Relaxed structures: Cd4SeSPo2

In Cd4SeSPo2, every Cd atom was replaced by Zn or Hg. Each began in the structure of Cd4SeSPo2, and the atoms and the lattice relaxed within its symmetry.

Cd4SeSPo2 (I-4), relaxed in LAK (VASP):
{"group": "I-4", "cell": {"a": 6.51, "c": 12.923}, "sites": [["Cd", "8g", 0.2119, 0.7575, 0.6221], ["Po", "2a", 0, 0, 0], ["Po", "2c", 0, 0.5, 0.25], ["S", "2b", 0, 0, 0.5], ["Se", "2d", 0, 0.5, 0.75]]}

Cd4SeSPo2 (I-4), relaxed in optB88-vdW (CP2K):
{"group": "I-4", "cell": {"a": 6.492, "c": 12.81}, "sites": [["Cd", "8g", 0.2106, 0.7574, 0.6221], ["Po", "2a", 0, 0, 0], ["Po", "2c", 0, 0.5, 0.25], ["S", "2b", 0, 0, 0.5], ["Se", "2d", 0, 0.5, 0.75]]}

Zn4SeSPo2 (I-4), relaxed in PBEsol (our DFT code):
{"group": "I-4", "cell": {"a": 5.891, "c": 11.679}, "sites": [["Po", "2a", 0, 0, 0], ["Po", "2c", 0, 0.5, 0.25], ["S", "2b", 0, 0, 0.5], ["Se", "2d", 0, 0.5, 0.75], ["Zn", "8g", 0.2055, 0.759, 0.6216]]}

Hg4SeSPo2 (I-4), relaxed in PBEsol (our DFT code):
{"group": "I-4", "cell": {"a": 6.372, "c": 12.605}, "sites": [["Hg", "8g", 0.2128, 0.7576, 0.6222], ["Po", "2a", 0, 0, 0], ["Po", "2c", 0, 0.5, 0.25], ["S", "2b", 0, 0, 0.5], ["Se", "2d", 0, 0.5, 0.75]]}

Hg4SeSPo2 (I-4), relaxed in LAK (VASP):
{"group": "I-4", "cell": {"a": 6.578, "c": 13.084}, "sites": [["Hg", "8g", 0.2156, 0.7572, 0.6223], ["Po", "2a", 0, 0, 0], ["Po", "2c", 0, 0.5, 0.25], ["S", "2b", 0, 0, 0.5], ["Se", "2d", 0, 0.5, 0.75]]}

Hg4SeSPo2 (I-4), relaxed in HSE06 (our DFT code):
{"group": "I-4", "cell": {"a": 6.418, "c": 12.73}, "sites": [["Hg", "8g", 0.2138, 0.7574, 0.6222], ["Po", "2a", 0, 0, 0], ["Po", "2c", 0, 0.5, 0.25], ["S", "2b", 0, 0, 0.5], ["Se", "2d", 0, 0.5, 0.75]]}

Hg4SeSPo2 (I-4), relaxed in optB88-vdW (CP2K):
{"group": "I-4", "cell": {"a": 6.554, "c": 12.922}, "sites": [["Hg", "8g", 0.212, 0.7575, 0.6219], ["Po", "2a", 0, 0, 0], ["Po", "2c", 0, 0.5, 0.25], ["S", "2b", 0, 0, 0.5], ["Se", "2d", 0, 0.5, 0.75]]}
